Relaxed surfaces of Ti2Sn3 (Cmce)

Miller indices refer to the conventional cell with roughly a = 6.0 Å, b = 20.0 Å, c = 7.0 Å. A slab's termination, or an adsorbate's site, needn't be the most stable one. Unless it was free, the lattice is the bulk crystal's, which may come from another functional.

A (010) slab (12 Sn and 8 Ti atoms), relaxed in r2SCAN:
20
Lattice="5.9663 0 0 0 7.0221 0 0 0 23.887" pbc="T T F"
Sn 1.492 1.756 7.34
Sn 4.475 1.756 7.34
Ti 0 3.796 8.618
Ti 2.983 6.737 8.618
Sn 2.983 3.996 9.108
Sn 0 6.537 9.108
Ti 1.492 1.756 10.25
Ti 4.475 1.756 10.25
Sn 0 4.019 11.458
Sn 2.983 6.514 11.458
Sn 0 0.508 12.429
Sn 2.983 3.003 12.429
Ti 1.492 5.267 13.638
Ti 4.475 5.267 13.638
Sn 2.983 0.485 14.779
Sn 0 3.026 14.779
Ti 0 0.285 15.269
Ti 2.983 3.226 15.269
Sn 1.492 5.267 16.547
Sn 4.475 5.267 16.547

A (010) slab with C added as an adsorbate (1 C, 24 Sn and 16 Ti atoms), relaxed in r2SCAN with the first 20 atoms held:
41
Lattice="5.9663 7.0221 0 -5.9663 7.0221 0 0 0 23.887" pbc="T T F"
Sn -1.492 1.756 6.09
Sn 1.492 1.756 6.09
Sn -1.492 8.778 6.09
Sn 1.492 8.778 6.09
Ti 0 3.796 7.368
Ti -2.983 6.737 7.368
Ti 2.983 6.737 7.368
Ti 0 10.818 7.368
Sn -2.983 3.996 7.858
Sn 2.983 3.996 7.858
Sn 0 6.537 7.858
Sn 0 13.559 7.858
Ti -1.492 1.756 9
Ti 1.492 1.756 9
Ti -1.492 8.778 9
Ti 1.492 8.778 9
Sn 0 4.019 10.208
Sn -2.983 6.514 10.208
Sn 2.983 6.514 10.208
Sn 0 11.041 10.208
Sn -0.017 0.418 11.126
Sn -2.966 10.115 11.126
Sn 0.019 7.545 11.19
Sn 2.964 10.011 11.19
Ti -1.492 5.267 12.343
Ti 1.494 5.296 12.401
Ti 4.475 5.267 12.393
Ti 1.489 12.259 12.401
Sn -0.074 3.127 13.498
Sn -2.909 7.406 13.498
Sn 3.003 7.503 13.556
Sn -0.02 10.052 13.556
Ti -0.025 7.311 14.039
Ti 3.008 10.245 14.039
Ti 0.096 0.323 14.062
Ti -3.079 10.21 14.062
C 1.492 1.756 14.227
Sn 1.528 5.349 15.341
Sn 1.456 12.206 15.341
Sn -1.492 5.267 15.351
Sn 4.475 5.267 15.352
